Relaxed surfaces of Ir3Si (I4/mcm)

Miller indices refer to the conventional cell with roughly a = 5.3 Å, c = 8.0 Å. A slab's termination, or an adsorbate's site, needn't be the most stable one. Unless it was free, the lattice is the bulk crystal's, which may come from another functional.

A (101) slab with CO added as an adsorbate (1 C, 12 Ir, 1 O and 4 Si atoms), relaxed in r2SCAN with the first 8 atoms held:
18
Lattice="5.2441 0 0 -2.6221 4.7735 0 0 0 21.4714" pbc="T T F"
Ir 3.574 2.426 6.055
Si 2.456 4.525 6.155
Ir 0.049 4.471 6.289
Ir 0.998 1.878 6.427
Ir 4.283 0.984 8.141
Si 0.076 3.127 8.334
Ir 2.579 3.159 8.374
Ir 1.655 0.542 8.68
Ir 0.969 4.217 10.304
Ir 0.012 1.646 10.584
Si 2.535 1.641 10.657
Ir -1.686 3.784 10.825
Ir 1.646 2.906 12.568
Si 0.124 0.309 12.737
Ir 2.544 0.305 12.68
Ir -0.962 2.399 13.091
C -0.934 2.422 14.936
O -0.897 2.448 16.084

A (101) slab with CO added as an adsorbate (1 C, 12 Ir, 1 O and 4 Si atoms), relaxed in r2SCAN with the first 8 atoms held:
18
Lattice="5.2441 0 0 -2.6221 4.7735 0 0 0 21.4714" pbc="T T F"
Ir 3.574 2.426 6.055
Si 2.456 4.525 6.155
Ir 0.049 4.471 6.289
Ir 0.998 1.878 6.427
Ir 4.283 0.984 8.141
Si 0.076 3.127 8.334
Ir 2.579 3.159 8.374
Ir 1.655 0.542 8.68
Ir 0.977 4.208 10.293
Ir 0.04 1.619 10.602
Si 2.543 1.622 10.633
Ir -1.661 3.755 10.824
Ir 1.691 2.912 12.646
Ir 2.589 0.327 12.676
Si 0.175 0.215 12.78
Ir -0.91 2.309 13.046
C 0.629 2.7 14.338
O 0.681 2.764 15.507

A (101) slab (12 Ir and 4 Si atoms), relaxed in HSE06+D4 with the first 8 atoms held:
16
Lattice="5.2441 0 0 -2.6221 4.7735 0 0 0 21.4714" pbc="T T F"
Ir 3.574 2.426 6.055
Si 2.456 4.525 6.155
Ir 0.049 4.471 6.289
Ir 0.998 1.878 6.427
Ir 4.283 0.984 8.141
Si 0.076 3.127 8.334
Ir 2.579 3.159 8.374
Ir 1.655 0.542 8.68
Ir 0.968 4.258 10.239
Ir 0.049 1.652 10.535
Si 2.583 1.685 10.564
Ir -1.652 3.829 10.777
Ir 1.637 2.934 12.439
Ir 2.583 0.36 12.582
Si 0.152 0.318 12.692
Ir -0.941 2.42 12.823

A (101) slab with CO added as an adsorbate (1 C, 12 Ir, 1 O and 4 Si atoms), relaxed in HSE06+D4 with the first 8 atoms held:
18
Lattice="5.2441 0 0 -2.6221 4.7735 0 0 0 21.4714" pbc="T T F"
Ir 3.574 2.426 6.055
Si 2.456 4.525 6.155
Ir 0.049 4.471 6.289
Ir 0.998 1.878 6.427
Ir 4.283 0.984 8.141
Si 0.076 3.127 8.334
Ir 2.579 3.159 8.374
Ir 1.655 0.542 8.68
Ir 0.979 4.238 10.259
Ir 0.028 1.677 10.521
Si 2.569 1.666 10.593
Ir -1.681 3.809 10.774
Ir 1.652 2.916 12.47
Si 0.12 0.335 12.643
Ir 2.554 0.328 12.594
Ir -0.963 2.423 12.971
C -0.924 2.432 14.814
O -0.881 2.451 15.953

A (101) slab with H added as an adsorbate (1 H, 12 Ir and 4 Si atoms), relaxed in RPBE with the first 8 atoms held:
17
Lattice="5.2996 0 0 -2.6498 4.8266 0 0 0 21.5472" pbc="T T F"
Ir 3.613 2.458 6.048
Si 2.48 4.576 6.159
Ir 0.049 4.525 6.286
Ir 1.01 1.901 6.425
Ir 4.33 1.002 8.168
Si 0.077 3.168 8.355
Ir 2.606 3.2 8.394
Ir 1.67 0.555 8.71
Ir 0.973 4.265 10.356
Ir 0.016 1.645 10.623
Si 2.551 1.646 10.72
Ir -1.708 3.815 10.868
Ir 1.652 2.911 12.644
Ir 2.59 0.273 12.779
Si 0.153 0.264 12.874
Ir -0.987 2.351 13.1
H -0.631 2.283 14.659

A (101) slab with H added as an adsorbate (1 H, 12 Ir and 4 Si atoms), relaxed in RPBE with the first 8 atoms held:
17
Lattice="5.2996 0 0 -2.6498 4.8266 0 0 0 21.5472" pbc="T T F"
Ir 3.613 2.458 6.048
Si 2.48 4.576 6.159
Ir 0.049 4.525 6.286
Ir 1.01 1.901 6.425
Ir 4.33 1.002 8.168
Si 0.077 3.168 8.355
Ir 2.606 3.2 8.394
Ir 1.67 0.555 8.71
Ir 0.987 4.257 10.337
Ir 0.04 1.633 10.656
Si 2.567 1.644 10.686
Ir -1.686 3.803 10.88
Ir 1.692 2.945 12.657
Ir 2.606 0.335 12.751
Si 0.167 0.26 12.866
Ir -0.962 2.375 13.081
H 0.366 2.94 13.997

A (101) slab with H added as an adsorbate (1 H, 12 Ir and 4 Si atoms), relaxed in RPBE with the first 8 atoms held:
17
Lattice="5.2996 0 0 -2.6498 4.8266 0 0 0 21.5472" pbc="T T F"
Ir 3.613 2.458 6.048
Si 2.48 4.576 6.159
Ir 0.049 4.525 6.286
Ir 1.01 1.901 6.425
Ir 4.33 1.002 8.168
Si 0.077 3.168 8.355
Ir 2.606 3.2 8.394
Ir 1.67 0.555 8.71
Ir 0.987 4.264 10.339
Ir 0.047 1.629 10.655
Si 2.571 1.648 10.702
Ir -1.68 3.817 10.877
Ir 1.643 2.948 12.646
Ir 2.553 0.287 12.783
Si 0.113 0.284 12.853
Ir -0.947 2.437 13.055
H 2.801 1.794 13.827

A (101) slab with OH added as an adsorbate (1 H, 12 Ir, 1 O and 4 Si atoms), relaxed in RPBE with the first 8 atoms held:
18
Lattice="5.2996 0 0 -2.6498 4.8266 0 0 0 21.5472" pbc="T T F"
Ir 3.613 2.458 6.048
Si 2.48 4.576 6.159
Ir 0.049 4.525 6.286
Ir 1.01 1.901 6.425
Ir 4.33 1.002 8.168
Si 0.077 3.168 8.355
Ir 2.606 3.2 8.394
Ir 1.67 0.555 8.71
Ir 0.987 4.309 10.338
Ir 0.037 1.667 10.601
Si 2.583 1.709 10.67
Ir -1.699 3.908 10.912
Ir 1.664 2.938 12.611
Ir 2.604 0.314 12.733
Ir -0.918 2.345 12.914
Si 0.203 0.175 13.331
O 0.285 0.191 15.034
H 2.447 4.3 15.476

A (101) slab with OH added as an adsorbate (1 H, 12 Ir, 1 O and 4 Si atoms), relaxed in RPBE with the first 8 atoms held:
18
Lattice="5.2996 0 0 -2.6498 4.8266 0 0 0 21.5472" pbc="T T F"
Ir 3.613 2.458 6.048
Si 2.48 4.576 6.159
Ir 0.049 4.525 6.286
Ir 1.01 1.901 6.425
Ir 4.33 1.002 8.168
Si 0.077 3.168 8.355
Ir 2.606 3.2 8.394
Ir 1.67 0.555 8.71
Ir 0.993 4.303 10.33
Ir 0.059 1.645 10.633
Si 2.56 1.701 10.666
Ir -1.681 3.849 10.895
Ir 1.647 3.023 12.621
Ir 2.569 0.392 12.72
Ir -0.963 2.443 12.954
Si 0.169 0.255 13.182
O -0.133 0.815 14.817
H 0.644 1.274 15.187
